Relaxed structures: F-43m BP(100) on P63cm GdInO3(10-10)

8 cells of BP(100) on 1 of GdInO3(10-10), with [011] along [1-210]; the film is strained by −1.2% and −4.0% in the plane and +1.4% along its normal. The learned potential PET-MAD placed the film on the substrate, for up to three pairs of terminations. DFT then relaxed up to 6 Å on each side of the interface, with the rest of the substrate held and the rest of the film rigid, and the same atoms of each slab alone.

The interface (80 B, 24 Gd, 24 In, 72 O and 80 P atoms), relaxed in r2SCAN+rVV10:
280
Lattice="6.3234 0 0 0 12.2973 0 0 0 57.6" pbc="T T F"
O 2.953 3.292 7.122
O 5.258 4.834 7.055
O 3.373 9.444 7.121
O 1.067 10.982 7.054
O 4.979 0.798 7.312
In 5.002 2.816 7.276
O 1.348 6.947 7.31
In 1.323 8.965 7.276
Gd 3.159 5.589 7.364
Gd 3.165 11.741 7.365
O 2.02 0.693 8.795
O 4.304 6.84 8.792
In 2.037 2.797 8.912
Gd 6.32 5.708 8.897
In 4.288 8.945 8.909
Gd 0.003 11.856 8.897
O 6.298 3.138 8.975
O 0.027 9.289 8.975
O 2.158 4.936 9.173
O 4.165 11.084 9.173
O 3.138 2.443 10.728
O 5.098 4.943 10.747
O 3.187 8.591 10.726
O 1.227 11.092 10.748
Gd 3.164 0.028 10.798
O 5.447 0.756 10.772
In 5.244 2.835 10.777
Gd 3.159 6.177 10.798
O 0.877 6.904 10.771
In 1.081 8.984 10.777
O 2.196 4.933 12.406
O 4.127 11.082 12.406
In 2.107 2.837 12.56
O 0 3.176 12.559
Gd 0 5.714 12.559
In 4.216 8.985 12.56
O 0 9.324 12.559
Gd 0 11.863 12.559
O 2.016 0.761 12.718
O 4.307 6.91 12.718
O 5.178 0.761 14.226
O 1.146 6.91 14.226
In 5.269 2.837 14.384
O 3.162 3.176 14.384
Gd 3.162 5.714 14.384
In 1.054 8.985 14.384
O 3.162 9.324 14.384
Gd 3.162 11.863 14.384
O 5.358 4.933 14.538
O 0.966 11.082 14.538
Gd 0 0.023 16.21
O 2.291 0.761 16.21
O 0 2.46 16.21
In 2.109 2.837 16.21
O 1.931 4.933 16.21
Gd 0 6.172 16.21
O 4.032 6.91 16.21
O 0 8.609 16.21
In 4.214 8.985 16.21
O 4.392 11.082 16.21
O 5.358 4.933 17.882
O 0.966 11.082 17.882
In 5.269 2.837 18.036
O 3.162 3.176 18.035
Gd 3.162 5.714 18.035
In 1.054 8.985 18.036
O 3.162 9.324 18.035
Gd 3.162 11.863 18.035
O 5.178 0.761 18.194
O 1.146 6.91 18.194
O 2.016 0.761 19.702
O 4.307 6.91 19.702
In 2.107 2.837 19.86
O 0 3.176 19.861
Gd 0 5.714 19.861
In 4.216 8.985 19.86
O 0 9.324 19.861
Gd 0 11.863 19.861
O 2.196 4.933 20.014
O 4.127 11.082 20.014
Gd 3.162 0.023 21.686
O 5.453 0.761 21.686
O 3.162 2.46 21.686
In 5.271 2.837 21.686
O 5.093 4.933 21.686
Gd 3.162 6.172 21.686
O 0.87 6.91 21.686
O 3.162 8.609 21.686
In 1.053 8.985 21.686
O 1.23 11.082 21.686
O 2.21 4.909 23.342
O 4.127 11.039 23.317
O 6.296 3.143 23.526
Gd 0.024 5.686 23.469
O 0.01 9.333 23.526
Gd 6.314 11.848 23.457
In 2.077 2.832 23.557
In 4.227 8.958 23.579
O 2.032 0.749 23.671
O 4.301 6.901 23.717
O 5.177 0.783 25.058
O 1.164 6.933 25.077
Gd 3.146 11.802 25.203
In 5.111 2.87 25.335
Gd 3.175 5.699 25.328
In 1.155 9.008 25.317
O 5.438 4.926 25.42
O 3.011 3.299 25.451
O 3.248 9.398 25.48
O 0.918 11.102 25.487
Gd 6.266 0.14 27.013
O 2.211 0.786 26.99
Gd 0.005 6.265 27.043
O 0.736 8.531 27.302
O 4.158 11.859 27.322
O 5.231 2.335 27.358
O 1.989 5.42 27.366
O 4.157 6.194 27.416
In 2.08 3.074 27.48
B 3.204 0.38 27.824
In 3.833 9.064 27.782
B 6.22 2.709 28.295
B 3.082 5.822 28.266
B 6.163 8.842 28.334
P 3.142 4.216 29.527
P 6.206 4.283 29.543
P 6.259 10.431 29.545
P 6.297 1.168 29.638
P 2.931 7.361 29.559
P 3.122 0.703 29.732
P 6.133 7.321 29.674
P 3.029 10.673 29.722
B 1.509 4.249 30.638
B 1.519 1.137 30.748
B 4.716 1.114 30.747
B 4.666 4.211 30.705
B 1.413 7.346 30.74
B 4.534 7.305 30.715
B 4.679 10.402 30.73
B 1.447 10.403 30.775
P 1.524 2.719 31.855
P 4.655 2.686 31.878
P 1.466 5.769 31.862
P 4.609 5.76 31.877
P 4.61 8.846 31.883
P 1.456 8.859 31.915
P 4.707 11.899 31.946
P 1.463 11.918 31.955
B 3.079 2.705 33.02
B 6.247 2.69 32.999
B 3.041 5.768 33.017
B 6.207 5.766 33.004
B 6.197 8.845 33.028
B 3.045 8.857 33.033
B 3.08 11.918 33.035
B 6.239 11.923 33.093
P 3.065 1.166 34.183
P 6.229 1.176 34.199
P 3.06 4.238 34.184
P 6.223 4.232 34.172
P 3.058 7.309 34.181
P 6.218 7.301 34.179
P 3.062 10.384 34.194
P 6.22 10.37 34.205
B 1.48 1.161 35.32
B 4.642 1.161 35.32
B 1.48 4.236 35.32
B 4.642 4.236 35.32
B 1.48 7.31 35.32
B 4.642 7.31 35.32
B 1.48 10.384 35.32
B 4.642 10.384 35.32
P 1.48 2.699 36.481
P 4.642 2.699 36.481
P 1.48 5.773 36.481
P 4.642 5.773 36.481
P 1.48 8.848 36.481
P 4.642 8.848 36.481
P 1.48 11.922 36.481
P 4.642 11.922 36.481
B 3.061 2.699 37.616
B 6.223 2.699 37.616
B 3.061 5.773 37.616
B 6.223 5.773 37.616
B 3.061 8.847 37.616
B 6.223 8.847 37.616
B 3.061 11.921 37.616
B 6.223 11.921 37.616
P 3.061 1.162 38.776
P 6.223 1.162 38.776
P 3.061 4.236 38.776
P 6.223 4.236 38.776
P 3.061 7.311 38.776
P 6.223 7.311 38.776
P 3.061 10.385 38.776
P 6.223 10.385 38.776
B 1.48 1.161 39.911
B 4.642 1.161 39.911
B 1.48 4.236 39.911
B 4.642 4.236 39.911
B 1.48 7.31 39.911
B 4.642 7.31 39.911
B 1.48 10.384 39.911
B 4.642 10.384 39.911
P 1.48 2.699 41.072
P 4.642 2.699 41.072
P 1.48 5.773 41.072
P 4.642 5.773 41.072
P 1.48 8.848 41.072
P 4.642 8.848 41.072
P 1.48 11.922 41.072
P 4.642 11.922 41.072
B 3.061 2.699 42.207
B 6.223 2.699 42.207
B 3.061 5.773 42.207
B 6.223 5.773 42.207
B 3.061 8.847 42.207
B 6.223 8.847 42.207
B 3.061 11.921 42.207
B 6.223 11.921 42.207
P 3.061 1.162 43.368
P 6.223 1.162 43.368
P 3.061 4.236 43.368
P 6.223 4.236 43.368
P 3.061 7.311 43.368
P 6.223 7.311 43.368
P 3.061 10.385 43.368
P 6.223 10.385 43.368
B 1.48 1.161 44.503
B 4.642 1.161 44.503
B 1.48 4.236 44.503
B 4.642 4.236 44.503
B 1.48 7.31 44.503
B 4.642 7.31 44.503
B 1.48 10.384 44.503
B 4.642 10.384 44.503
P 1.48 2.699 45.663
P 4.642 2.699 45.663
P 1.48 5.773 45.663
P 4.642 5.773 45.663
P 1.48 8.848 45.663
P 4.642 8.848 45.663
P 1.48 11.922 45.663
P 4.642 11.922 45.663
B 3.061 2.7 46.795
B 6.223 2.7 46.797
B 3.062 5.774 46.797
B 6.222 5.774 46.795
B 3.061 8.848 46.795
B 6.223 8.848 46.797
B 3.062 11.923 46.797
B 6.222 11.923 46.795
P 3.062 1.161 47.951
P 6.222 1.164 47.951
P 3.061 4.238 47.951
P 6.223 4.236 47.951
P 3.062 7.31 47.951
P 6.222 7.312 47.951
P 3.061 10.387 47.951
P 6.223 10.384 47.951
B 1.48 1.159 49.099
B 4.642 1.164 49.1
B 1.48 4.239 49.1
B 4.642 4.233 49.099
B 1.48 7.308 49.099
B 4.642 7.313 49.1
B 1.48 10.387 49.1
B 4.642 10.382 49.099
P 1.325 2.699 50.316
P 4.807 2.698 50.326
P 1.645 5.773 50.326
P 4.486 5.773 50.316
P 1.325 8.847 50.316
P 4.807 8.847 50.326
P 1.645 11.921 50.326
P 4.486 11.921 50.316
B 3.066 2.701 50.606
B 6.227 5.775 50.606
B 3.066 8.849 50.606
B 6.227 11.924 50.606

The strained slab of F-43m BP(100) alone (80 B and 80 P atoms), relaxed in r2SCAN+rVV10:
160
Lattice="6.3234 0 0 0 12.2973 0 0 0 34.56" pbc="T T F"
B 6.231 2.681 6.67
B 3.068 5.756 6.671
B 6.23 8.83 6.671
B 3.068 11.904 6.67
P 6.231 0.953 6.872
P 3.068 1.336 6.875
P 3.069 4.027 6.872
P 6.23 4.41 6.875
P 6.23 7.101 6.871
P 3.067 7.485 6.875
P 3.069 10.176 6.872
P 6.23 10.559 6.875
B 1.487 1.152 8.102
B 4.65 1.151 8.101
B 1.489 4.226 8.102
B 4.649 4.226 8.102
B 1.486 7.301 8.102
B 4.65 7.3 8.101
B 1.488 10.375 8.102
B 4.649 10.375 8.102
P 1.482 2.689 9.259
P 4.655 2.689 9.258
P 1.493 5.763 9.258
P 4.644 5.763 9.258
P 1.482 8.838 9.258
P 4.655 8.838 9.258
P 1.494 11.912 9.258
P 4.644 11.912 9.258
B 3.069 2.688 10.39
B 6.23 2.689 10.397
B 3.069 5.763 10.397
B 6.23 5.763 10.39
B 3.068 8.837 10.39
B 6.23 8.838 10.396
B 3.069 11.912 10.397
B 6.23 11.911 10.39
P 3.068 1.152 11.551
P 6.23 1.151 11.55
P 3.068 4.225 11.551
P 6.23 4.227 11.551
P 3.068 7.301 11.551
P 6.23 7.3 11.55
P 3.068 10.374 11.55
P 6.23 10.375 11.551
B 1.487 1.152 12.684
B 4.649 1.152 12.684
B 1.487 4.226 12.684
B 4.649 4.226 12.684
B 1.487 7.301 12.684
B 4.649 7.301 12.684
B 1.487 10.375 12.684
B 4.649 10.375 12.684
P 1.487 2.69 13.844
P 4.649 2.69 13.844
P 1.487 5.764 13.844
P 4.649 5.764 13.844
P 1.487 8.838 13.844
P 4.649 8.838 13.844
P 1.487 11.913 13.844
P 4.649 11.913 13.844
B 3.068 2.689 14.979
B 6.23 2.689 14.979
B 3.068 5.764 14.979
B 6.23 5.764 14.979
B 3.068 8.838 14.979
B 6.23 8.838 14.979
B 3.068 11.912 14.979
B 6.23 11.912 14.979
P 3.068 1.153 16.14
P 6.23 1.153 16.14
P 3.068 4.227 16.14
P 6.23 4.227 16.14
P 3.068 7.301 16.14
P 6.23 7.301 16.14
P 3.068 10.376 16.14
P 6.23 10.376 16.14
B 1.487 1.152 17.275
B 4.649 1.152 17.275
B 1.487 4.226 17.275
B 4.649 4.226 17.275
B 1.487 7.301 17.275
B 4.649 7.301 17.275
B 1.487 10.375 17.275
B 4.649 10.375 17.275
P 1.487 2.69 18.436
P 4.649 2.69 18.436
P 1.487 5.764 18.436
P 4.649 5.764 18.436
P 1.487 8.838 18.436
P 4.649 8.838 18.436
P 1.487 11.913 18.436
P 4.649 11.913 18.436
B 3.068 2.689 19.571
B 6.23 2.689 19.571
B 3.068 5.764 19.571
B 6.23 5.764 19.571
B 3.068 8.838 19.571
B 6.23 8.838 19.571
B 3.068 11.912 19.571
B 6.23 11.912 19.571
P 3.068 1.153 20.731
P 6.23 1.153 20.731
P 3.068 4.227 20.731
P 6.23 4.227 20.731
P 3.068 7.301 20.731
P 6.23 7.301 20.731
P 3.068 10.376 20.731
P 6.23 10.376 20.731
B 1.487 1.152 21.866
B 4.649 1.152 21.866
B 1.487 4.226 21.866
B 4.649 4.226 21.866
B 1.487 7.301 21.866
B 4.649 7.301 21.866
B 1.487 10.375 21.866
B 4.649 10.375 21.866
P 1.487 2.69 23.027
P 4.649 2.69 23.027
P 1.487 5.764 23.027
P 4.649 5.764 23.027
P 1.487 8.838 23.027
P 4.649 8.838 23.027
P 1.487 11.913 23.027
P 4.649 11.913 23.027
B 3.067 2.69 24.158
B 6.23 2.691 24.161
B 3.069 5.765 24.161
B 6.229 5.765 24.158
B 3.067 8.839 24.158
B 6.23 8.839 24.161
B 3.069 11.914 24.161
B 6.229 11.913 24.158
P 3.069 1.152 25.314
P 6.229 1.155 25.314
P 3.067 4.229 25.314
P 6.23 4.226 25.314
P 3.069 7.301 25.314
P 6.229 7.303 25.314
P 3.067 10.377 25.314
P 6.23 10.375 25.314
B 1.487 1.15 26.462
B 4.648 1.155 26.463
B 1.487 4.229 26.463
B 4.648 4.224 26.462
B 1.487 7.298 26.462
B 4.648 7.304 26.463
B 1.487 10.378 26.463
B 4.648 10.373 26.462
P 1.332 2.689 27.679
P 4.814 2.689 27.689
P 1.652 5.763 27.689
P 4.493 5.764 27.679
P 1.332 8.838 27.679
P 4.814 8.838 27.689
P 1.652 11.912 27.689
P 4.493 11.912 27.679
B 3.072 2.692 27.97
B 6.234 5.766 27.97
B 3.072 8.84 27.97
B 6.234 11.914 27.97

The interface (80 B, 24 Gd, 24 In, 72 O and 80 P atoms), relaxed in r2SCAN+rVV10:
280
Lattice="6.3234 0 0 0 12.2973 0 0 0 57.6" pbc="T T F"
O 1.782 0.852 7.006
O 4.547 7.002 7.003
O 6.115 3.331 7.054
O 0.212 9.483 7.052
In 1.835 2.868 7.213
O 2.116 4.885 7.223
In 4.491 9.017 7.212
O 4.208 11.033 7.221
Gd 6.254 5.624 7.296
Gd 0.071 11.775 7.296
Gd 3.176 0.007 8.824
In 5.208 2.824 8.85
Gd 3.148 6.156 8.824
In 1.116 8.974 8.848
O 5.437 0.72 8.871
O 3.141 2.428 8.898
O 0.888 6.868 8.869
O 3.184 8.577 8.896
O 5.054 4.962 8.978
O 1.271 11.111 8.978
O 2.179 4.936 10.54
O 4.145 11.085 10.541
In 2.088 2.829 10.706
O 6.307 3.152 10.663
Gd 6.32 5.719 10.742
In 4.235 8.978 10.705
O 0.017 9.302 10.664
Gd 0.004 11.868 10.742
O 2.023 0.753 10.868
O 4.301 6.902 10.867
O 5.178 0.761 12.336
O 1.146 6.91 12.336
In 5.269 2.837 12.494
O 3.162 3.176 12.495
Gd 3.162 5.714 12.495
In 1.054 8.985 12.494
O 3.162 9.324 12.495
Gd 3.162 11.863 12.495
O 5.358 4.933 12.648
O 0.966 11.082 12.648
Gd 0 0.023 14.32
O 2.291 0.761 14.32
O 0 2.46 14.32
In 2.109 2.837 14.32
O 1.931 4.933 14.32
Gd 0 6.172 14.32
O 4.032 6.91 14.32
O 0 8.609 14.32
In 4.214 8.985 14.32
O 4.392 11.082 14.32
O 5.358 4.933 15.992
O 0.966 11.082 15.992
In 5.269 2.837 16.146
O 3.162 3.176 16.145
Gd 3.162 5.714 16.145
In 1.054 8.985 16.146
O 3.162 9.324 16.145
Gd 3.162 11.863 16.145
O 5.178 0.761 16.304
O 1.146 6.91 16.304
O 2.016 0.761 17.812
O 4.307 6.91 17.812
In 2.107 2.837 17.97
O 0 3.176 17.971
Gd 0 5.714 17.971
In 4.216 8.985 17.97
O 0 9.324 17.971
Gd 0 11.863 17.971
O 2.196 4.933 18.124
O 4.127 11.082 18.124
Gd 3.162 0.023 19.796
O 5.453 0.761 19.796
O 3.162 2.46 19.796
In 5.271 2.837 19.796
O 5.093 4.933 19.796
Gd 3.162 6.172 19.796
O 0.87 6.91 19.796
O 3.162 8.609 19.796
In 1.053 8.985 19.796
O 1.23 11.082 19.796
O 2.196 4.933 21.469
O 4.127 11.082 21.469
In 2.107 2.837 21.623
O 0 3.176 21.622
Gd 0 5.714 21.622
In 4.216 8.985 21.623
O 0 9.324 21.622
Gd 0 11.863 21.622
O 2.016 0.761 21.781
O 4.307 6.91 21.781
O 5.199 0.766 23.267
O 1.114 6.932 23.291
O 3.175 3.196 23.43
Gd 3.154 5.691 23.397
Gd 3.19 11.877 23.412
In 5.294 2.825 23.497
In 1.054 9.011 23.531
O 3.175 9.299 23.473
O 0.989 11.086 23.548
O 5.346 4.942 23.608
Gd 0.11 0.01 25.219
O 1.958 4.994 25.217
Gd 6.289 6.207 25.156
O 4.44 11.095 25.204
O 2.369 0.766 25.256
O 0.144 2.459 25.28
O 3.975 6.94 25.304
In 4.28 9.011 25.288
In 2.281 2.858 25.423
O 0.031 8.533 25.402
O 1.226 10.979 26.556
In 4.989 2.72 26.893
Gd 3.184 11.783 26.948
Gd 2.954 5.868 26.992
O 5.156 5.041 27.108
O 3.826 9.449 27.322
O 5.383 0.352 27.387
O 0.803 6.278 27.371
O 1.981 3.698 27.554
In 0.648 9.239 27.601
B 6.165 5.498 27.903
B 2.883 9.162 28.314
B 5.854 0.302 28.639
B 2.564 3.479 28.714
P 2.866 1.753 29.547
P 6.009 1.986 29.563
P 6.053 10.917 29.587
P 2.868 10.809 29.668
P 2.948 5.105 29.779
P 6.09 5.362 29.837
P 6.041 7.657 29.758
P 2.956 7.908 29.772
B 4.431 1.839 30.736
B 1.284 1.852 30.725
B 1.328 7.94 30.841
B 1.29 11.006 30.767
B 4.469 10.966 30.762
B 4.504 4.94 30.876
B 1.353 4.975 30.872
B 4.504 7.922 30.904
P 1.294 0.286 31.898
P 4.462 0.27 31.893
P 1.314 3.364 31.941
P 4.479 3.349 31.951
P 1.296 9.502 31.977
P 4.498 9.492 31.999
P 4.481 6.433 32.091
P 1.354 6.465 32.073
B 2.884 0.288 33.055
B 6.043 0.274 33.059
B 2.895 3.365 33.09
B 6.06 3.35 33.093
B 2.894 9.507 33.102
B 6.063 9.498 33.133
B 2.909 6.434 33.191
B 6.078 6.436 33.166
P 2.895 1.816 34.246
P 6.058 1.809 34.248
P 2.896 4.878 34.288
P 6.062 4.878 34.276
P 2.898 7.988 34.291
P 6.061 7.976 34.295
P 2.892 11.056 34.25
P 6.058 11.051 34.261
B 1.316 1.819 35.402
B 4.477 1.819 35.402
B 1.316 4.894 35.402
B 4.477 4.894 35.402
B 1.316 7.968 35.402
B 4.477 7.968 35.402
B 1.316 11.042 35.402
B 4.477 11.042 35.402
P 1.316 0.283 36.563
P 4.478 0.283 36.563
P 1.316 3.357 36.563
P 4.478 3.357 36.563
P 1.316 6.431 36.563
P 4.478 6.431 36.563
P 1.316 9.506 36.563
P 4.478 9.506 36.563
B 2.897 0.282 37.698
B 6.058 0.282 37.698
B 2.897 3.357 37.698
B 6.058 3.357 37.698
B 2.897 6.431 37.698
B 6.058 6.431 37.698
B 2.897 9.505 37.698
B 6.058 9.505 37.698
P 2.897 1.82 38.858
P 6.058 1.82 38.858
P 2.897 4.894 38.858
P 6.058 4.894 38.858
P 2.897 7.969 38.858
P 6.058 7.969 38.858
P 2.897 11.043 38.858
P 6.058 11.043 38.858
B 1.316 1.819 39.993
B 4.477 1.819 39.993
B 1.316 4.894 39.993
B 4.477 4.894 39.993
B 1.316 7.968 39.993
B 4.477 7.968 39.993
B 1.316 11.042 39.993
B 4.477 11.042 39.993
P 1.316 0.283 41.154
P 4.478 0.283 41.154
P 1.316 3.357 41.154
P 4.478 3.357 41.154
P 1.316 6.431 41.154
P 4.478 6.431 41.154
P 1.316 9.506 41.154
P 4.478 9.506 41.154
B 2.897 0.282 42.289
B 6.058 0.282 42.289
B 2.897 3.357 42.289
B 6.058 3.357 42.289
B 2.897 6.431 42.289
B 6.058 6.431 42.289
B 2.897 9.505 42.289
B 6.058 9.505 42.289
P 2.897 1.82 43.45
P 6.058 1.82 43.45
P 2.897 4.894 43.45
P 6.058 4.894 43.45
P 2.897 7.969 43.45
P 6.058 7.969 43.45
P 2.897 11.043 43.45
P 6.058 11.043 43.45
B 1.316 1.819 44.585
B 4.477 1.819 44.585
B 1.316 4.894 44.585
B 4.477 4.894 44.585
B 1.316 7.968 44.585
B 4.477 7.968 44.585
B 1.316 11.042 44.585
B 4.477 11.042 44.585
P 1.316 0.283 45.745
P 4.478 0.283 45.745
P 1.316 3.357 45.745
P 4.478 3.357 45.745
P 1.316 6.431 45.745
P 4.478 6.431 45.745
P 1.316 9.506 45.745
P 4.478 9.506 45.745
B 2.896 0.283 46.877
B 6.059 0.283 46.879
B 2.897 3.358 46.879
B 6.058 3.358 46.877
B 2.896 6.432 46.877
B 6.059 6.432 46.879
B 2.897 9.507 46.879
B 6.058 9.506 46.877
P 2.896 1.822 48.033
P 6.059 1.819 48.033
P 2.897 4.894 48.033
P 6.058 4.896 48.033
P 2.896 7.97 48.033
P 6.059 7.968 48.033
P 2.897 11.043 48.033
P 6.058 11.045 48.033
B 1.315 1.822 49.182
B 4.477 1.817 49.181
B 1.315 4.891 49.181
B 4.477 4.897 49.182
B 1.315 7.971 49.182
B 4.477 7.966 49.181
B 1.315 11.04 49.181
B 4.477 11.045 49.182
P 1.16 0.282 50.398
P 4.642 0.282 50.408
P 1.481 3.356 50.408
P 4.322 3.357 50.398
P 1.16 6.431 50.398
P 4.642 6.431 50.408
P 1.481 9.505 50.408
P 4.322 9.505 50.398
B 2.901 0.284 50.688
B 6.063 3.359 50.688
B 2.901 6.433 50.688
B 6.063 9.508 50.688

The interface (80 B, 24 Gd, 24 In, 72 O and 80 P atoms), relaxed in r2SCAN+rVV10:
280
Lattice="6.3234 0 0 0 12.2973 0 0 0 57.6" pbc="T T F"
O 6.111 2.388 7.03
O 1.763 4.905 7.021
O 0.217 8.538 7.028
O 4.56 11.054 7.018
O 2.151 0.878 7.171
In 1.828 2.886 7.183
O 4.176 7.028 7.17
In 4.498 9.035 7.183
Gd 6.288 0.131 7.279
Gd 0.037 6.282 7.28
O 5.348 4.986 8.719
O 0.976 11.136 8.718
In 5.19 2.866 8.823
Gd 3.17 5.736 8.791
In 1.133 9.016 8.823
Gd 3.153 11.885 8.792
O 3.13 3.252 8.865
O 3.194 9.402 8.866
O 5.151 0.749 9.063
O 1.173 6.899 9.064
O 2.019 0.765 10.512
O 4.304 6.914 10.511
O 6.301 3.185 10.63
O 0.024 9.335 10.631
In 2.086 2.851 10.674
Gd 6.323 5.702 10.706
In 4.238 8.999 10.673
Gd 0 11.851 10.706
O 2.185 4.951 10.821
O 4.139 11.099 10.822
Gd 3.162 0.023 12.464
O 5.453 0.761 12.464
O 3.162 2.46 12.464
In 5.271 2.837 12.464
O 5.093 4.933 12.464
Gd 3.162 6.172 12.464
O 0.87 6.91 12.464
O 3.162 8.609 12.464
In 1.053 8.985 12.464
O 1.23 11.082 12.464
O 2.196 4.933 14.137
O 4.127 11.082 14.137
In 2.107 2.837 14.291
O 0 3.176 14.29
Gd 0 5.714 14.29
In 4.216 8.985 14.291
O 0 9.324 14.29
Gd 0 11.863 14.29
O 2.016 0.761 14.449
O 4.307 6.91 14.449
O 5.178 0.761 15.956
O 1.146 6.91 15.956
In 5.269 2.837 16.114
O 3.162 3.176 16.115
Gd 3.162 5.714 16.115
In 1.054 8.985 16.114
O 3.162 9.324 16.115
Gd 3.162 11.863 16.115
O 5.358 4.933 16.268
O 0.966 11.082 16.268
Gd 0 0.023 17.941
O 2.291 0.761 17.941
O 0 2.46 17.941
In 2.109 2.837 17.941
O 1.931 4.933 17.941
Gd 0 6.172 17.941
O 4.032 6.91 17.941
O 0 8.609 17.941
In 4.214 8.985 17.941
O 4.392 11.082 17.941
O 5.358 4.933 19.613
O 0.966 11.082 19.613
In 5.269 2.837 19.767
O 3.162 3.176 19.766
Gd 3.162 5.714 19.766
In 1.054 8.985 19.767
O 3.162 9.324 19.766
Gd 3.162 11.863 19.766
O 5.178 0.761 19.925
O 1.146 6.91 19.925
O 2.016 0.761 21.433
O 4.307 6.91 21.433
In 2.107 2.837 21.591
O 0 3.176 21.592
Gd 0 5.714 21.592
In 4.216 8.985 21.591
O 0 9.324 21.592
Gd 0 11.863 21.592
O 2.196 4.933 21.745
O 4.127 11.082 21.745
Gd 3.161 0.035 23.385
O 5.468 0.751 23.413
O 3.147 2.474 23.436
O 5.087 4.919 23.383
Gd 3.169 6.204 23.369
O 0.861 6.938 23.434
O 3.189 8.597 23.443
O 1.217 11.088 23.402
In 5.257 2.814 23.465
In 1.079 9.023 23.501
O 2.246 4.919 25.011
O 4.071 10.991 25.013
Gd 0.011 5.638 25.101
Gd 6.305 11.895 25.242
O 2.024 0.731 25.307
In 2.03 2.808 25.274
O 6.265 3.221 25.313
In 4.361 8.959 25.28
O 4.3 6.892 25.391
O 0.131 9.362 25.431
O 4.922 0.806 26.499
Gd 3.221 11.886 26.926
Gd 3.164 5.651 26.966
O 5.339 5.096 27.152
O 1.045 6.198 27.216
O 2.298 3.39 27.281
O 4.11 9.53 27.325
In 5.37 2.657 27.378
O 0.951 11.926 27.459
In 0.836 8.961 27.659
B 0.094 5.48 27.862
B 3.264 3.081 28.277
B 3.248 9.242 28.365
B 0.333 12.118 28.619
P 0.09 1.544 29.507
P 3.199 1.521 29.544
P 3.248 7.614 29.536
P 3.265 4.578 29.634
P 0.113 5.077 29.748
P 0.034 7.406 29.73
P 6.298 10.558 29.653
P 3.156 10.779 29.656
B 1.648 1.539 30.702
B 4.81 1.515 30.658
B 4.822 4.631 30.742
B 1.683 7.657 30.742
B 1.702 4.649 30.758
B 4.762 7.655 30.777
B 1.589 10.73 30.77
B 4.74 10.716 30.773
P 1.609 0 31.893
P 1.633 3.071 31.88
P 4.837 3.051 31.862
P 1.634 9.193 31.917
P 4.772 9.192 31.934
P 4.789 12.292 31.879
P 4.774 6.141 31.96
P 1.7 6.157 31.958
B 0.067 3.057 33.033
B 3.234 3.066 33.003
B 0.071 6.14 33.044
B 0.048 9.199 33.045
B 0.04 12.29 33.033
B 3.207 12.293 33.021
B 3.232 6.134 33.107
B 3.205 9.201 33.061
P 0.056 1.524 34.199
P 3.219 1.529 34.186
P 0.059 4.595 34.197
P 3.223 4.581 34.21
P 0.057 7.672 34.208
P 3.219 7.68 34.228
P 0.054 10.747 34.195
P 3.216 10.755 34.196
B 1.638 1.524 35.335
B 4.8 1.524 35.335
B 1.638 4.598 35.335
B 4.8 4.598 35.335
B 1.638 7.673 35.335
B 4.8 7.673 35.335
B 1.638 10.747 35.335
B 4.8 10.747 35.335
P 1.638 3.062 36.495
P 4.8 3.062 36.495
P 1.638 6.136 36.495
P 4.8 6.136 36.495
P 1.638 9.21 36.495
P 4.8 9.21 36.495
P 1.638 12.285 36.495
P 4.8 12.285 36.495
B 0.057 3.061 37.631
B 3.219 3.061 37.631
B 0.057 6.135 37.631
B 3.219 6.135 37.631
B 0.057 9.21 37.631
B 3.219 9.21 37.631
B 0.057 12.284 37.631
B 3.219 12.284 37.631
P 0.057 1.524 38.791
P 3.219 1.524 38.791
P 0.057 4.599 38.791
P 3.219 4.599 38.791
P 0.057 7.673 38.791
P 3.219 7.673 38.791
P 0.057 10.747 38.791
P 3.219 10.747 38.791
B 1.638 1.524 39.926
B 4.8 1.524 39.926
B 1.638 4.598 39.926
B 4.8 4.598 39.926
B 1.638 7.673 39.926
B 4.8 7.673 39.926
B 1.638 10.747 39.926
B 4.8 10.747 39.926
P 1.638 3.062 41.087
P 4.8 3.062 41.087
P 1.638 6.136 41.087
P 4.8 6.136 41.087
P 1.638 9.21 41.087
P 4.8 9.21 41.087
P 1.638 12.285 41.087
P 4.8 12.285 41.087
B 0.057 3.061 42.222
B 3.219 3.061 42.222
B 0.057 6.135 42.222
B 3.219 6.135 42.222
B 0.057 9.21 42.222
B 3.219 9.21 42.222
B 0.057 12.284 42.222
B 3.219 12.284 42.222
P 0.057 1.524 43.383
P 3.219 1.524 43.383
P 0.057 4.599 43.383
P 3.219 4.599 43.383
P 0.057 7.673 43.383
P 3.219 7.673 43.383
P 0.057 10.747 43.383
P 3.219 10.747 43.383
B 1.638 1.524 44.518
B 4.8 1.524 44.518
B 1.638 4.598 44.518
B 4.8 4.598 44.518
B 1.638 7.673 44.518
B 4.8 7.673 44.518
B 1.638 10.747 44.518
B 4.8 10.747 44.518
P 1.638 3.062 45.678
P 4.8 3.062 45.678
P 1.638 6.136 45.678
P 4.8 6.136 45.678
P 1.638 9.21 45.678
P 4.8 9.21 45.678
P 1.638 12.285 45.678
P 4.8 12.285 45.678
B 0.056 3.062 46.81
B 3.219 3.062 46.812
B 0.057 6.137 46.812
B 3.218 6.137 46.81
B 0.056 9.211 46.81
B 3.219 9.211 46.812
B 0.057 12.285 46.812
B 3.218 12.285 46.81
P 0.057 1.524 47.966
P 3.218 1.526 47.966
P 0.057 4.601 47.966
P 3.219 4.598 47.966
P 0.057 7.673 47.966
P 3.218 7.675 47.966
P 0.057 10.749 47.966
P 3.219 10.747 47.966
B 1.637 1.527 49.115
B 4.799 1.522 49.114
B 1.637 4.596 49.114
B 4.799 4.601 49.115
B 1.637 7.676 49.115
B 4.799 7.67 49.114
B 1.637 10.745 49.114
B 4.799 10.75 49.115
P 1.802 3.061 50.341
P 4.644 3.061 50.33
P 1.482 6.135 50.33
P 4.964 6.135 50.341
P 1.802 9.21 50.341
P 4.644 9.21 50.33
P 1.482 12.284 50.33
P 4.964 12.284 50.341
B 0.061 3.063 50.621
B 3.223 6.138 50.621
B 0.061 9.212 50.621
B 3.223 12.286 50.621
